Relaxed point defects in Ga2S3 (R-3m)

Each is one defect in a periodic cell, named by the atoms that it adds and removes. Nearby atoms may have rearranged, and its site needn't be the most stable one. Unless it was free, the lattice is the bulk crystal's, which may come from another functional.

Sb in place of one S atom (Ga24S35Sb, charge +2, atomic moments summing to 0.6 μB), loosely relaxed in r2SCAN+rVV10:
60
Lattice="-5.2902 9.1628 0 -7.0535 2.0362 -8.7533 -10.5803 -6.1085 0" pbc="T T T"
S -14.147 2.463 -8.704
S -10.708 2.49 -8.666
S -11.97 -0.696 -8.643
Sb -21.662 5.149 -8.645
S -13.563 8.766 -8.616
S -19.24 5.509 -8.541
Ga -12.385 7.106 -7.23
Ga -15.707 0.947 -7.108
Ga -17.634 4.057 -7.131
Ga -8.903 7.174 -7.062
Ga -12.15 1.008 -7.018
Ga -7.077 4.069 -7.034
Ga -16.025 7.089 -7.04
Ga -14.087 3.952 -6.926
Ga -10.602 3.868 -6.841
Ga -14.08 -2.096 -6.732
Ga -8.689 0.787 -6.618
Ga -10.625 10.174 -6.21
S -17.652 0.029 -6.104
S -10.617 5.999 -6.063
S -14.146 6.089 -6.072
S -13.971 0.01 -5.875
S -8.712 2.942 -5.879
S -15.919 2.952 -5.944
S -19.293 2.995 -5.8
S -17.586 5.997 -5.762
S -10.545 -0.088 -5.73
S -12.377 2.962 -5.733
S -15.923 -2.886 -5.582
S -12.294 8.872 -5.519
S -15.995 4.957 -3.266
S -12.405 -1.227 -2.981
S -12.305 5.013 -2.966
S -5.493 5.112 -3.029
S -8.969 -1.075 -2.919
S -14.144 1.72 -2.918
S -7.162 1.93 -2.872
S -10.66 1.96 -2.928
S -3.765 2.11 -2.866
S -8.856 5.062 -2.924
S -5.463 -1.034 -2.732
S -7.315 8.25 -2.748
Ga -14.208 3.924 -2.435
Ga -5.537 7.08 -1.983
Ga -10.633 -2.309 -1.931
Ga -7.256 -2.162 -1.856
Ga -12.226 0.685 -1.765
Ga -1.962 1.213 -1.849
Ga -10.569 3.92 -1.785
Ga -7.147 3.919 -1.778
Ga -3.766 4.195 -1.788
Ga -9.013 7.004 -1.77
Ga -8.891 0.902 -1.683
Ga -5.397 0.983 -1.551
S -11.865 -3.357 -0.218
S -5.46 3.435 -0.182
S -13.733 -0.235 -0.079
S -10.542 0.309 -0.084
S -8.984 3.402 -0.084
S -8.502 -2.72 -0.019

One interstitial H atom (Ga24HS36, charge +1), relaxed in r2SCAN+rVV10:
61
Lattice="-5.2902 9.1628 0 -7.0535 2.0362 -8.7533 -10.5803 -6.1085 0" pbc="T T T"
S -15.317 4.872 -8.75
S -18.932 5.231 -8.703
S -17.098 8.273 -8.72
S -18.91 -0.803 -8.624
S -13.644 8.051 -8.626
S -17.184 2.133 -8.436
Ga -12.459 0.984 -7.154
Ga -10.662 4.087 -7.244
Ga -14.208 -2.109 -7.122
Ga -19.401 1.06 -7.115
Ga -8.803 1.281 -7.07
Ga -21.221 4.02 -7.142
Ga -17.691 4.095 -6.971
Ga -7.108 4.298 -6.854
Ga -15.975 7.381 -6.852
Ga -14.282 4.211 -6.79
Ga -12.497 7.253 -6.787
Ga -16.004 1.202 -6.639
S -12.418 3.124 -6.101
S -10.66 6.139 -6.092
S -15.953 -3.051 -5.974
S -14.168 0.007 -5.978
S -12.39 -2.938 -5.875
S -10.588 0.291 -5.898
S -19.458 3.093 -5.904
S -8.896 3.242 -5.869
S -7.115 0.163 -5.847
S -14.253 6.26 -5.75
S -17.74 0.13 -5.644
S -15.938 3.232 -5.594
H -7.105 1.293 -4.037
S -3.642 1.837 -3.21
S -10.671 8.028 -3.033
S -12.473 -1.112 -2.922
S -14.19 2.087 -2.89
S -12.409 5.06 -2.944
S -5.441 5.11 -2.911
S -10.694 -4.168 -2.83
S -10.65 1.861 -2.756
S -7.146 1.9 -2.808
S -7.125 7.923 -2.79
S -8.983 -1.062 -2.734
S -8.824 4.813 -2.732
Ga -3.724 3.862 -2.155
Ga -1.96 0.885 -2.001
Ga -9.026 6.942 -1.958
Ga -10.771 -2.137 -1.788
Ga -5.291 0.886 -1.753
Ga -12.541 0.951 -1.847
Ga -10.767 3.975 -1.826
Ga -7.157 -2.056 -1.72
Ga -14.172 4.128 -1.647
Ga -5.259 7.138 -1.582
Ga -8.921 0.954 -1.51
Ga -6.978 4.246 -1.369
S -4.883 2.96 -0.363
S -6.68 -0.225 -0.183
S -8.476 -3.237 -0.08
S -3.085 0.262 -0.062
S -13.695 0.17 -0.025
S -15.611 2.904 -0.013

One interstitial H atom (Ga24HS36, charge -1), loosely relaxed in r2SCAN+rVV10:
61
Lattice="-5.2902 9.1628 0 -7.0535 2.0362 -8.7533 -10.5803 -6.1085 0" pbc="T T T"
S -15.633 -1.048 -8.709
S -14.367 1.964 -8.722
S -7.391 1.951 -8.685
S -17.94 2.16 -8.695
S -21.263 2.428 -8.714
S -10.721 2.483 -8.662
S -12.827 4.944 -8.74
S -14.097 7.892 -8.529
Ga -14.176 -2.125 -7.147
Ga -17.621 -2.005 -7.089
Ga -19.178 1.016 -7.064
Ga -17.543 3.981 -7.126
Ga -15.658 0.962 -7.016
Ga -12.215 0.959 -7.048
Ga -12.503 7.118 -6.98
Ga -15.758 7.187 -6.971
Ga -8.619 1.061 -6.88
Ga -14.057 4.067 -6.947
Ga -10.532 9.986 -6.898
Ga -10.587 3.886 -6.83
S -10.545 6.092 -6.237
S -17.611 6.106 -6.07
S -15.899 -3.155 -5.991
S -13.954 -0.111 -5.907
S -17.466 0.002 -5.888
S -15.831 3.023 -5.906
S -10.433 0.074 -5.85
S -19.3 3.03 -5.819
S -12.384 2.951 -5.786
S -8.727 3.112 -5.772
S -14.127 6.029 -5.719
S -12.296 9.074 -5.717
S -12.343 -0.978 -2.991
S -10.644 1.922 -2.887
S -3.466 1.983 -2.942
S -14.103 2.081 -2.871
S -7.071 2.055 -2.869
S -12.198 5.23 -2.879
S -5.413 -0.864 -2.8
S -15.857 4.933 -2.806
S -8.838 4.985 -2.8
S -5.383 5.219 -2.833
S -8.904 -1.052 -2.711
S -7.165 8.104 -2.647
Ga -14.14 -2.031 -2.096
Ga -10.716 -2.147 -1.859
Ga -9.029 7.055 -1.893
Ga -13.908 4.15 -1.804
Ga -8.79 1.075 -1.669
Ga -5.232 1.189 -1.667
Ga -10.634 3.887 -1.723
Ga -12.405 0.95 -1.647
Ga -15.796 1.143 -1.607
Ga -7.019 4.085 -1.632
Ga -7.078 -1.98 -1.529
Ga -1.802 1.019 -1.502
H -3.526 4 -0.57
S -12.415 3.279 -0.155
S -9.108 2.944 -0.08
S -11.887 -3.009 -0.004
S -4.994 -2.701 -0.016

Sn in place of one Ga atom (Ga23S36Sn, charge -1), relaxed in r2SCAN+rVV10:
60
Lattice="-5.2902 9.1628 0 -7.0535 2.0362 -8.7533 -10.5803 -6.1085 0" pbc="T T T"
S -10.516 1.558 -8.751
S -15.846 -1.474 -8.709
S -17.61 1.563 -8.692
S -14.259 1.791 -8.691
S -19.427 4.632 -8.716
S -8.823 4.719 -8.674
S -16.146 4.874 -8.692
S -14.044 7.61 -8.719
S -10.645 7.826 -8.659
S -12.436 10.831 -8.689
S -17.767 7.933 -8.644
Ga -12.291 0.968 -7.092
Sn -14.096 4.031 -7.121
Ga -21.171 4.109 -7.057
Ga -15.848 7.129 -7.056
Ga -17.606 -1.994 -7.033
Ga -14.13 -1.913 -6.997
Ga -19.388 1.078 -7.034
Ga -15.931 1.114 -6.967
Ga -8.813 1.077 -7.02
Ga -10.489 4.14 -7.02
Ga -17.719 4.194 -6.97
Ga -12.32 7.206 -7.01
S -15.842 -3.082 -5.877
S -12.368 -2.994 -5.851
S -10.533 -0.06 -5.893
S -14.133 0.067 -5.867
S -12.172 2.949 -5.881
S -19.408 3.035 -5.857
S -8.778 3.032 -5.859
S -10.561 6.104 -5.873
S -12.34 9.169 -5.863
S -17.642 -0.039 -5.849
S -16.028 3.054 -5.773
S -14.066 6.124 -5.805
S -3.412 2.181 -2.959
S -8.755 -0.873 -2.862
S -10.508 2.156 -2.881
S -5.192 5.252 -2.89
S -6.979 8.289 -2.895
S -10.627 -3.877 -2.829
S -12.429 -0.836 -2.782
S -5.368 -0.814 -2.836
S -14.17 2.248 -2.847
S -7.126 2.26 -2.794
S -12.253 5.221 -2.849
S -8.913 5.295 -2.817
Ga -10.574 -1.791 -1.854
Ga -12.34 1.274 -1.873
Ga -5.239 1.288 -1.95
Ga -7.039 4.371 -1.924
Ga -8.812 7.39 -1.895
Ga -14.085 4.322 -1.849
Ga -1.76 1.108 -1.654
Ga -7.049 -1.959 -1.595
Ga -15.854 1.117 -1.647
Ga -8.811 1.094 -1.592
Ga -10.57 4.128 -1.566
Ga -3.558 4.116 -1.579
S -5.028 2.649 -0.078

Sn in place of one Ga atom (Ga23S36Sn, atomic moments summing to 0.6 μB), loosely relaxed in r2SCAN+rVV10:
60
Lattice="-5.2902 9.1628 0 -7.0535 2.0362 -8.7533 -10.5803 -6.1085 0" pbc="T T T"
S -18.966 -0.807 -8.725
S -13.721 2.022 -8.741
S -10.311 2.473 -8.749
S -22.524 5.24 -8.68
S -13.78 8.5 -8.67
S -15.416 -1.016 -8.594
Ga -17.717 3.99 -7.171
Sn -14.092 4.116 -7.145
Ga -8.904 7.036 -7.076
Ga -15.968 7.129 -7.092
Ga -12.423 7.138 -7.071
Ga -15.947 1.011 -6.991
Ga -12.39 0.955 -7.024
Ga -7.076 4.065 -7.042
Ga -10.629 10.212 -7.012
Ga -8.801 0.907 -6.921
Ga -10.572 3.925 -6.921
Ga -14.283 -1.921 -6.764
S -19.418 3.011 -5.977
S -10.618 6.015 -5.955
S -17.736 6.108 -6.037
S -17.661 0.014 -5.863
S -10.598 -0.028 -5.873
S -8.747 2.977 -5.869
S -15.946 3.098 -5.856
S -15.939 -3.058 -5.76
S -14.13 0.125 -5.763
S -12.297 2.974 -5.787
S -14.172 6.24 -5.826
S -12.268 9.117 -5.816
S -10.682 1.914 -3.013
S -12.47 -0.989 -2.916
S -3.713 2.146 -2.871
S -8.882 4.958 -2.944
S -5.472 5.134 -2.87
S -10.695 8.073 -2.94
S -10.715 -4.146 -2.822
S -8.875 -1.26 -2.82
S -7.153 1.875 -2.773
S -14.277 2.021 -2.845
S -12.399 4.998 -2.794
S -7.255 8.157 -2.838
Ga -9.003 0.828 -1.945
Ga -8.982 6.965 -1.911
Ga -10.794 -2.053 -1.827
Ga -1.998 1.075 -1.818
Ga -10.614 3.866 -1.78
Ga -5.287 0.869 -1.702
Ga -12.499 1.073 -1.722
Ga -7.11 3.934 -1.731
Ga -14.209 4.059 -1.686
Ga -3.692 4.222 -1.705
Ga -5.485 7.169 -1.741
Ga -7.047 -2.147 -1.606
S -12.047 2.891 -0.124
S -8.685 3.382 -0.052
S -4.891 -2.78 -0.015
S -13.807 -0.033 -0.029
S -10.064 0.127 -0.015
S -5.242 3.332 -0.02

Sn in place of one Ga atom (Ga23S36Sn, charge +1), relaxed in r2SCAN+rVV10:
60
Lattice="-5.2902 9.1628 0 -7.0535 2.0362 -8.7533 -10.5803 -6.1085 0" pbc="T T T"
S -15.453 -0.806 -8.696
S -11.92 -0.743 -8.676
S -10.109 2.224 -8.672
S -17.179 2.322 -8.694
S -15.511 5.457 -8.71
S -13.756 2.151 -8.637
S -17.155 -3.949 -8.514
S -13.579 8.364 -8.515
Ga -19.411 0.984 -7.216
Ga -14.124 -1.993 -7.075
Ga -10.584 4.018 -7.094
Ga -17.661 4.072 -7.12
Sn -14.047 4.139 -7.073
Ga -17.64 -1.984 -7.005
Ga -15.879 1.042 -7.024
Ga -12.358 1 -6.995
Ga -8.83 1.074 -6.973
Ga -15.901 7.207 -7.043
Ga -12.391 7.365 -6.74
Ga -10.679 10.408 -6.703
S -19.44 3.08 -6.061
S -17.609 6.112 -5.971
S -10.577 6.167 -6.031
S -14.08 0.049 -5.852
S -17.648 0.113 -5.902
S -10.538 0.055 -5.83
S -12.215 3.048 -5.787
S -15.888 3.106 -5.816
S -8.779 3.168 -5.846
S -14.115 6.245 -5.752
S -15.812 -2.817 -5.734
S -7.069 0.183 -5.609
S -12.548 -1.264 -3.15
S -10.827 1.882 -2.963
S -9.06 -1.183 -2.902
S -14.375 1.914 -2.858
S -3.726 1.979 -2.881
S -12.614 4.97 -2.945
S -9.117 4.988 -2.942
S -5.561 -1.018 -2.801
S -7.286 1.901 -2.81
S -16.008 4.796 -2.784
S -5.528 4.968 -2.811
S -7.301 7.958 -2.829
Ga -10.861 -2.255 -1.967
Ga -12.592 0.735 -2.048
Ga -9.094 0.853 -1.876
Ga -10.865 3.927 -1.903
Ga -7.356 3.975 -1.887
Ga -7.28 -2.181 -1.822
Ga -2.035 0.884 -1.848
Ga -9.139 7.023 -1.847
Ga -3.682 4.076 -1.689
Ga -5.523 6.992 -1.727
Ga -5.456 1.094 -1.593
Ga -14.172 3.869 -1.594
S -13.69 -0.116 -0.222
S -11.868 -2.872 -0.001
S -4.971 2.952 -0.01
S -12.017 3.315 -0.045

N in place of one S atom (Ga24NS35, charge -1), loosely relaxed in r2SCAN+rVV10:
60
Lattice="-5.2902 9.1628 0 -7.0535 2.0362 -8.7533 -10.5803 -6.1085 0" pbc="T T T"
S -17.177 -3.79 -8.685
S -19.113 -0.785 -8.729
S -15.395 -0.806 -8.712
S -18.962 5.077 -8.695
S -15.397 5.335 -8.73
S -13.61 8.349 -8.728
S -20.771 2.237 -8.629
S -13.544 2.231 -8.601
S -11.856 5.249 -8.495
Ga -15.882 1.038 -7.18
Ga -8.833 0.991 -7.221
Ga -15.908 7.065 -7.154
Ga -17.662 -2.056 -7.09
Ga -14.117 4.108 -7.119
Ga -14.155 -1.935 -6.96
Ga -8.861 7.123 -7.037
Ga -12.367 7.157 -6.96
Ga -10.594 10.195 -7.006
Ga -17.731 4.171 -6.932
Ga -12.415 1.193 -6.837
Ga -10.698 4.264 -6.694
S -10.581 0.036 -6.068
S -17.571 0.018 -5.991
S -15.897 3.114 -6.021
S -8.857 3.071 -6.015
S -15.852 -3.001 -5.855
S -12.346 -2.928 -5.867
S -7.078 0.116 -5.874
S -14.113 6.157 -5.878
S -14.14 0.113 -5.822
S -19.374 3.08 -5.822
S -12.41 3.183 -5.669
S -10.539 6.303 -5.684
S -8.983 -1.187 -3.062
S -7.215 7.931 -3.111
S -8.952 4.996 -2.95
S -3.812 1.921 -2.865
S -10.73 2.006 -2.901
S -10.769 7.986 -2.851
S -10.855 -4.069 -2.843
S -12.543 -1.026 -2.8
S -14.309 1.864 -2.827
S -5.42 4.761 -2.801
S -12.535 4.869 -2.813
N -7.296 1.824 -2.489
Ga -8.89 0.919 -2.092
Ga -7.331 3.652 -2.078
Ga -2.008 0.782 -2.01
Ga -5.741 0.932 -1.99
Ga -5.551 6.871 -1.951
Ga -7.292 -2.202 -1.907
Ga -14.433 3.951 -1.901
Ga -10.748 -1.889 -1.652
Ga -8.922 7.101 -1.665
Ga -12.45 1.044 -1.641
Ga -3.573 3.878 -1.609
Ga -10.644 4.075 -1.628
S -3.092 -0.075 -0.187
S -10.077 0.056 -0.203
S -10.257 6.019 -0.09

N in place of one S atom (Ga24NS35, atomic moments summing to 0.7 μB), loosely relaxed in r2SCAN+rVV10:
60
Lattice="-5.2902 9.1628 0 -7.0535 2.0362 -8.7533 -10.5803 -6.1085 0" pbc="T T T"
S -17.182 -3.789 -8.688
S -19.13 -0.793 -8.74
S -15.367 -0.805 -8.707
S -18.94 5.043 -8.725
S -13.612 8.339 -8.733
S -20.789 2.224 -8.625
S -13.542 2.184 -8.552
S -11.852 5.217 -8.493
Ga -15.889 1.019 -7.169
Ga -8.836 0.99 -7.209
Ga -17.665 -2.064 -7.093
Ga -14.093 4.076 -7.113
Ga -15.935 7.121 -7.136
Ga -8.878 7.118 -7.035
Ga -12.354 7.167 -6.999
Ga -10.6 10.192 -7.008
Ga -14.169 -1.923 -6.94
Ga -17.755 4.159 -6.923
Ga -12.413 1.189 -6.76
Ga -10.688 4.259 -6.685
S -17.589 0.008 -5.996
S -10.578 0.051 -6.023
S -15.904 3.113 -6.048
S -8.852 3.066 -6.004
S -14.154 6.17 -5.963
S -15.858 -3.008 -5.854
S -12.356 -2.935 -5.885
S -7.086 0.117 -5.87
S -14.157 0.111 -5.789
S -19.391 3.073 -5.813
S -10.567 6.303 -5.678
S -12.41 3.199 -5.639
S -8.987 -1.16 -3.086
S -7.218 7.935 -3.107
S -8.965 5.001 -2.987
S -10.855 -4.067 -2.859
S -10.727 1.998 -2.935
S -5.496 -1.148 -2.825
S -12.551 -1.016 -2.81
S -14.308 1.872 -2.831
S -3.821 1.92 -2.838
S -5.385 4.776 -2.814
S -12.543 4.88 -2.826
N -7.291 1.844 -2.31
Ga -7.3 3.765 -2.095
Ga -2 0.789 -1.996
Ga -8.958 0.909 -2.024
Ga -7.325 -2.193 -1.933
Ga -14.441 3.953 -1.904
Ga -5.546 6.884 -1.95
Ga -5.662 0.92 -1.834
Ga -10.766 -1.904 -1.679
Ga -10.659 4.057 -1.675
Ga -8.925 7.119 -1.679
Ga -12.459 1.052 -1.636
Ga -3.54 3.881 -1.577
S -3.099 -0.083 -0.183
S -10.108 0.007 -0.205
S -8.269 3.172 -0.077
S -10.197 5.968 -0.091

N in place of one S atom (Ga24NS35, charge +1), loosely relaxed in r2SCAN+rVV10:
60
Lattice="-5.2902 9.1628 0 -7.0535 2.0362 -8.7533 -10.5803 -6.1085 0" pbc="T T T"
S -16.351 4.94 -8.671
S -14.577 8.205 -8.742
S -14.559 1.801 -8.632
Ga -8.602 0.959 -7.221
Ga -13.951 4.157 -7.051
Ga -17.341 -1.882 -7.016
Ga -12.055 1.222 -6.959
Ga -10.209 4.214 -6.952
Ga -20.849 4.266 -6.977
Ga -13.789 -1.817 -6.874
Ga -19.042 1.212 -6.932
Ga -15.591 7.346 -6.897
Ga -11.956 7.31 -6.871
Ga -17.348 4.278 -6.778
Ga -15.563 1.216 -6.717
S -8.474 3.102 -6.007
S -12.068 3.3 -5.99
S -13.775 6.244 -5.994
S -15.572 -2.869 -5.914
S -10.195 6.255 -5.883
S -12.064 9.381 -5.941
S -12.05 -2.82 -5.775
S -17.348 0.121 -5.846
S -13.754 0.191 -5.774
S -10.323 0.242 -5.814
S -19.135 3.227 -5.839
S -15.587 3.263 -5.7
S -5.321 5.025 -3.081
S -10.672 -4.076 -2.971
S -3.648 1.969 -3.031
S -10.71 7.905 -3.014
S -7.162 8.073 -2.953
S -12.438 -1.084 -2.913
S -14.183 1.931 -2.936
S -12.435 4.986 -2.923
S -8.803 -0.944 -2.8
S -10.51 1.968 -2.799
S -8.944 4.991 -2.834
Ga -7.066 3.918 -2.318
Ga -5.304 0.797 -2.075
Ga -12.36 -5.116 -1.821
Ga -10.596 -2.018 -1.776
Ga -12.343 0.972 -1.759
N -6.872 1.973 -1.806
Ga -14.188 4.02 -1.809
Ga -3.588 3.992 -1.798
Ga -5.348 7.106 -1.756
Ga -7.132 -2.148 -1.71
Ga -8.839 7.166 -1.7
Ga -10.698 3.999 -1.648
Ga -8.717 1.072 -1.449
S -6.175 2.851 -0.392
S -9.266 -3.31 -0.179
S -4.113 -0.139 -0.21
S -12.803 2.767 -0.158
S -2.269 2.756 -0.189
S -4.088 5.734 -0.169
S -5.659 8.954 -0.212
S -11.039 -0.255 -0.112
S -11.077 5.874 -0.089
